Relaxed structures from a DFT study of gaseous HfEt(NMe2)2; name: bis(dimethylamido)(ethyl)hafnium

They can include metastable forms and fragments. An ion may have rearranged or come apart. Learned potentials proposed many of the starting structures.

The neutral form of HfEt(NMe2)2 (6 C, 17 H, 1 Hf and 2 N atoms, doublet), relaxed in ωB97X-D3(BJ):
26
pbc="F F F"
Hf 0.057 -0.138 0.092
C 3.217 -0.731 -0.815
C 2.051 -1.159 0.084
H 2.949 -0.79 -1.884
H 4.121 -1.351 -0.68
H 3.517 0.313 -0.619
H 1.8 -2.226 -0.104
H 2.365 -1.133 1.15
C -1.558 2.227 -1.243
N -0.347 1.448 -1.112
C 0.716 1.901 -1.991
H -2.339 1.852 -0.561
H -1.967 2.182 -2.271
H -1.39 3.294 -0.999
H 1.005 2.95 -1.785
H 0.428 1.833 -3.058
H 1.621 1.282 -1.859
C -2.652 -0.502 1.646
N -1.291 -0.922 1.391
C -0.891 -2.059 2.202
H -3.379 -1.308 1.429
H -2.798 -0.196 2.7
H -2.917 0.361 1.013
H 0.151 -2.349 1.98
H -0.945 -1.834 3.284
H -1.526 -2.946 2.01

The cation of HfEt(NMe2)2 (6 C, 17 H, 1 Hf and 2 N atoms, charge +1, singlet), relaxed in ωB97X-D3(BJ):
26
pbc="F F F"
Hf 0.332 -0.283 -0.26
C 2.087 1.224 0.77
C 2.481 0.084 -0.184
H 2.335 2.229 0.399
H 2.477 1.113 1.791
H 0.957 1.336 0.974
H 2.99 0.459 -1.083
H 3.13 -0.655 0.307
C -2.211 0.861 -1.707
N -0.766 0.769 -1.532
C -0.011 1.62 -2.454
H -2.504 0.557 -2.726
H -2.73 0.204 -0.992
H -2.563 1.893 -1.539
H -0.266 2.684 -2.315
H 1.076 1.512 -2.281
H -0.207 1.346 -3.504
C 0.447 -2.022 2.088
N -0.494 -1.391 1.161
C -1.89 -1.684 1.461
H 1.49 -1.771 1.816
H 0.281 -1.677 3.123
H 0.357 -3.121 2.066
H -2.554 -1.189 0.736
H -2.159 -1.328 2.469
H -2.083 -2.769 1.415

The anion of HfEt(NMe2)2 (6 C, 17 H, 1 Hf and 2 N atoms, charge -1, singlet), relaxed in ωB97X-D3(BJ):
26
pbc="F F F"
Hf 0.04 -0.13 0.051
C 3.252 -0.732 -0.738
C 2.047 -1.158 0.107
H 3.019 -0.783 -1.817
H 4.158 -1.352 -0.579
H 3.541 0.312 -0.523
H 1.777 -2.217 -0.111
H 2.299 -1.118 1.192
C -1.61 2.18 -1.396
N -0.382 1.461 -1.192
C 0.7 1.967 -2.001
H -2.416 1.758 -0.771
H -1.959 2.127 -2.451
H -1.519 3.258 -1.134
H 0.931 3.033 -1.783
H 0.489 1.886 -3.09
H 1.627 1.397 -1.812
C -2.549 -0.419 1.824
N -1.27 -0.943 1.425
C -0.935 -2.171 2.105
H -3.384 -1.118 1.592
H -2.596 -0.202 2.914
H -2.76 0.529 1.3
H 0.043 -2.552 1.763
H -0.866 -2.037 3.208
H -1.679 -2.976 1.917
